Relaxed surfaces of Ti4O5 (I4/m)

Miller indices refer to the conventional cell with roughly a = 6.6 Å, c = 4.1 Å. A slab's termination, or an adsorbate's site, needn't be the most stable one. Unless it was free, the lattice is the bulk crystal's, which may come from another functional.

A (001) slab with N added as an adsorbate (1 N, 20 O and 16 Ti atoms), relaxed in RPBE with the first 18 atoms held:
37
Lattice="6.6903 0 0 0 6.6903 0 0 0 21.0055" pbc="T T F"
O 0 0 5.899
O 3.992 1.214 5.963
O 1.214 2.698 5.963
O 5.476 3.992 5.963
O 2.698 5.476 5.963
Ti 1.97 0.795 6.226
Ti 5.895 1.97 6.226
Ti 0.795 4.72 6.226
Ti 4.72 5.895 6.226
Ti 4.038 1.444 8.05
Ti 1.444 2.652 8.05
Ti 5.246 4.038 8.05
Ti 2.652 5.246 8.05
O 2.077 0.635 8.246
O 6.056 2.077 8.246
O 3.345 3.345 8.172
O 0.635 4.614 8.246
O 4.614 6.056 8.246
O 1.299 2.708 10.232
O 2.661 5.451 10.195
O 3.987 1.26 10.27
O 5.441 3.956 10.295
O 6.684 6.625 10.35
Ti 1.867 0.714 10.431
Ti 6.025 1.874 10.438
Ti 0.75 4.735 10.389
Ti 4.707 5.976 10.436
Ti 4.175 1.285 12.298
Ti 1.272 2.503 12.277
Ti 5.206 4.136 12.304
O 0.61 4.5 12.386
O 2.173 0.723 12.453
O 6.012 2.097 12.52
O 4.526 5.981 12.48
O 3.428 3.24 12.557
Ti 2.439 5.364 13.161
N 2.463 5.316 14.773

A (001) slab with N added as an adsorbate (1 N, 20 O and 16 Ti atoms), relaxed in RPBE with the first 18 atoms held:
37
Lattice="6.6903 0 0 0 6.6903 0 0 0 21.0055" pbc="T T F"
O 0 0 5.899
O 3.992 1.214 5.963
O 1.214 2.698 5.963
O 5.476 3.992 5.963
O 2.698 5.476 5.963
Ti 1.97 0.795 6.226
Ti 5.895 1.97 6.226
Ti 0.795 4.72 6.226
Ti 4.72 5.895 6.226
Ti 4.038 1.444 8.05
Ti 1.444 2.652 8.05
Ti 5.246 4.038 8.05
Ti 2.652 5.246 8.05
O 2.077 0.635 8.246
O 6.056 2.077 8.246
O 3.345 3.345 8.172
O 0.635 4.614 8.246
O 4.614 6.056 8.246
O 3.947 1.31 10.22
O 1.273 2.681 10.259
O 5.408 4.018 10.253
O 2.685 5.454 10.31
O 0.017 6.673 10.308
Ti 1.859 0.717 10.398
Ti 5.964 1.903 10.419
Ti 4.785 6.085 10.414
Ti 0.717 4.683 10.504
Ti 4.225 1.24 12.254
Ti 5.424 4.193 12.268
O 2.177 0.749 12.392
Ti 1.301 2.743 12.359
O 3.465 3.305 12.371
Ti 2.449 5.275 12.404
O 6.017 2.154 12.543
O 4.511 5.97 12.498
O 0.498 4.819 12.599
N 2.609 3.671 13.579

A (130) slab (20 O and 16 Ti atoms), relaxed in RPBE:
36
Lattice="4.2036 0 0 2.1018 10.5783 0 0 0 21.2273" pbc="T T F"
O 4.204 2.077 7.194
O 2.102 4.28 7.247
O 2.102 0.127 7.319
O 4.204 6.18 7.333
O 2.102 8.551 7.328
Ti 2.102 6.619 7.5
Ti 2.102 2.198 7.64
Ti 4.204 4.097 7.602
Ti 2.102 10.501 7.554
Ti 2.102 0.07 9.391
Ti 2.102 4.073 9.409
Ti 4.204 6.478 9.437
Ti 2.102 8.372 9.366
O 2.102 6.244 9.516
O 2.102 2.054 9.628
O 4.204 4.336 9.608
O 4.204 8.541 9.631
O 2.102 10.512 9.589
O 2.102 4.127 11.619
O 4.204 6.408 11.599
O 2.102 8.529 11.639
O 4.204 10.5 11.596
O 4.204 2.219 11.711
Ti 2.102 1.985 11.791
Ti 4.204 4.39 11.818
Ti 4.204 8.392 11.837
Ti 4.204 0.09 11.861
Ti 2.102 4.365 13.625
Ti 4.204 6.265 13.588
Ti 4.204 1.844 13.728
Ti 2.102 8.54 13.674
O 2.102 2.283 13.894
O 4.204 8.336 13.909
O 2.102 10.49 13.899
O 4.204 4.183 13.98
O 2.102 6.385 14.033

A (130) slab with N added as an adsorbate (1 N, 40 O and 32 Ti atoms), relaxed in RPBE with the first 36 atoms held:
73
Lattice="8.4073 0 0 2.1018 10.5783 0 0 0 21.2273" pbc="T T F"
O 4.204 2.077 5.944
O 8.407 2.077 5.944
O 2.102 4.28 5.997
O 6.305 4.28 5.997
O 2.102 0.127 6.069
O 6.305 0.127 6.069
O 4.204 6.18 6.083
O 8.407 6.18 6.083
O 2.102 8.551 6.078
O 6.305 8.551 6.078
Ti 2.102 6.619 6.25
Ti 6.305 6.619 6.25
Ti 2.102 10.501 6.304
Ti 6.305 10.501 6.304
Ti 2.102 2.198 6.39
Ti 6.305 2.198 6.39
Ti 4.204 4.097 6.352
Ti 8.407 4.097 6.352
Ti 2.102 0.07 8.141
Ti 6.305 0.07 8.141
Ti 2.102 8.372 8.116
Ti 6.305 8.372 8.116
Ti 2.102 4.073 8.159
Ti 6.305 4.073 8.159
Ti 4.204 6.478 8.187
Ti 8.407 6.478 8.187
O 2.102 6.244 8.266
O 6.305 6.244 8.266
O 2.102 10.512 8.339
O 6.305 10.512 8.339
O 2.102 2.054 8.378
O 6.305 2.054 8.378
O 4.204 4.336 8.358
O 8.407 4.336 8.358
O 4.204 8.541 8.381
O 8.407 8.541 8.381
O 4.212 6.393 10.339
O 4.2 10.503 10.345
O 8.399 10.491 10.344
O 8.385 2.2 10.422
O 2.102 4.119 10.405
O 6.34 4.117 10.357
O 8.4 6.414 10.384
O 2.102 8.514 10.375
O 6.307 8.525 10.381
Ti 2.064 1.995 10.529
Ti 6.296 1.977 10.51
O 4.181 2.224 10.466
Ti 4.197 0.087 10.591
Ti 8.401 0.069 10.582
Ti 4.231 4.38 10.552
Ti 8.431 4.417 10.557
Ti 4.197 8.378 10.576
Ti 8.413 8.377 10.569
Ti 4.317 6.295 12.319
Ti 8.355 1.905 12.442
Ti 6.175 4.329 12.365
Ti 8.376 6.204 12.448
Ti 6.303 8.535 12.413
Ti 2.125 8.665 12.417
Ti 4.169 1.81 12.468
Ti 1.992 4.325 12.512
O 6.208 2.25 12.61
O 2.09 2.254 12.626
O 8.269 4.013 12.648
O 2.218 6.499 12.62
O 8.443 8.305 12.624
O 6.3 10.475 12.63
O 10.489 10.558 12.634
O 4.111 4.223 12.697
O 4.227 8.365 12.66
O 6.331 6.371 12.785
N 1.482 5.777 13.737

A (130) slab with N added as an adsorbate (1 N, 40 O and 32 Ti atoms), relaxed in RPBE with the first 36 atoms held:
73
Lattice="8.4073 0 0 2.1018 10.5783 0 0 0 21.2273" pbc="T T F"
O 4.204 2.077 5.944
O 8.407 2.077 5.944
O 2.102 4.28 5.997
O 6.305 4.28 5.997
O 2.102 0.127 6.069
O 6.305 0.127 6.069
O 4.204 6.18 6.083
O 8.407 6.18 6.083
O 2.102 8.551 6.078
O 6.305 8.551 6.078
Ti 2.102 6.619 6.25
Ti 6.305 6.619 6.25
Ti 2.102 10.501 6.304
Ti 6.305 10.501 6.304
Ti 2.102 2.198 6.39
Ti 6.305 2.198 6.39
Ti 4.204 4.097 6.352
Ti 8.407 4.097 6.352
Ti 2.102 0.07 8.141
Ti 6.305 0.07 8.141
Ti 2.102 8.372 8.116
Ti 6.305 8.372 8.116
Ti 2.102 4.073 8.159
Ti 6.305 4.073 8.159
Ti 4.204 6.478 8.187
Ti 8.407 6.478 8.187
O 2.102 6.244 8.266
O 6.305 6.244 8.266
O 2.102 10.512 8.339
O 6.305 10.512 8.339
O 2.102 2.054 8.378
O 6.305 2.054 8.378
O 4.204 4.336 8.358
O 8.407 4.336 8.358
O 4.204 8.541 8.381
O 8.407 8.541 8.381
O 4.205 6.373 10.342
O 8.407 6.405 10.338
O 4.205 10.508 10.349
O 8.407 10.515 10.35
O 8.407 2.241 10.435
O 2.097 4.137 10.37
O 6.312 4.138 10.376
O 2.104 8.539 10.388
O 6.299 8.554 10.384
Ti 4.201 0.148 10.532
Ti 2.065 1.999 10.535
Ti 6.343 2.002 10.537
O 4.205 2.168 10.525
Ti 8.412 0.116 10.584
Ti 4.201 4.328 10.569
Ti 8.411 4.403 10.556
Ti 4.197 8.353 10.576
Ti 8.408 8.378 10.587
Ti 4.196 6.275 12.331
Ti 8.415 6.303 12.324
Ti 6.289 4.349 12.397
Ti 2.119 4.355 12.39
Ti 6.32 8.448 12.415
Ti 2.105 8.532 12.424
O 6.303 10.421 12.406
Ti 8.41 1.811 12.484
O 2.038 2.312 12.558
O 6.37 2.312 12.56
O 4.201 8.328 12.642
O 2.108 10.472 12.622
O 4.202 4.183 12.682
O 8.407 4.224 12.688
O 8.418 8.353 12.661
O 2.105 6.385 12.754
O 6.305 6.376 12.757
Ti 4.198 1.855 13.265
N 4.199 1.839 14.879

A (130) slab (40 O and 32 Ti atoms), relaxed in RPBE with the first 36 atoms held:
72
Lattice="8.4073 0 0 2.1018 10.5783 0 0 0 21.2273" pbc="T T F"
O 4.204 2.077 5.944
O 8.407 2.077 5.944
O 2.102 4.28 5.997
O 6.305 4.28 5.997
O 2.102 0.127 6.069
O 6.305 0.127 6.069
O 4.204 6.18 6.083
O 8.407 6.18 6.083
O 2.102 8.551 6.078
O 6.305 8.551 6.078
Ti 2.102 6.619 6.25
Ti 6.305 6.619 6.25
Ti 2.102 10.501 6.304
Ti 6.305 10.501 6.304
Ti 2.102 2.198 6.39
Ti 6.305 2.198 6.39
Ti 4.204 4.097 6.352
Ti 8.407 4.097 6.352
Ti 2.102 0.07 8.141
Ti 6.305 0.07 8.141
Ti 2.102 8.372 8.116
Ti 6.305 8.372 8.116
Ti 2.102 4.073 8.159
Ti 6.305 4.073 8.159
Ti 4.204 6.478 8.187
Ti 8.407 6.478 8.187
O 2.102 6.244 8.266
O 6.305 6.244 8.266
O 2.102 10.512 8.339
O 6.305 10.512 8.339
O 2.102 2.054 8.378
O 6.305 2.054 8.378
O 4.204 4.336 8.358
O 8.407 4.336 8.358
O 4.204 8.541 8.381
O 8.407 8.541 8.381
O 4.203 6.404 10.346
O 8.408 6.403 10.347
O 4.204 10.498 10.349
O 8.407 10.497 10.349
O 8.407 2.218 10.448
O 2.102 4.128 10.364
O 6.306 4.126 10.365
O 2.101 8.528 10.383
O 6.305 8.526 10.382
Ti 2.099 1.987 10.533
Ti 6.308 1.985 10.532
O 4.204 2.221 10.46
Ti 4.204 0.088 10.602
Ti 8.407 0.089 10.598
Ti 4.204 4.387 10.564
Ti 8.409 4.385 10.564
Ti 4.204 8.385 10.586
Ti 8.406 8.386 10.586
Ti 4.202 6.269 12.334
Ti 8.409 6.267 12.334
Ti 2.102 4.357 12.373
Ti 6.303 4.359 12.374
Ti 2.104 8.539 12.416
Ti 6.306 8.529 12.415
Ti 4.204 1.83 12.472
Ti 8.408 1.843 12.468
O 2.106 2.271 12.635
O 6.301 2.273 12.634
O 2.102 10.488 12.636
O 6.306 10.481 12.64
O 4.204 4.184 12.721
O 8.407 4.18 12.724
O 4.203 8.333 12.663
O 8.409 8.332 12.662
O 2.102 6.378 12.777
O 6.306 6.379 12.777
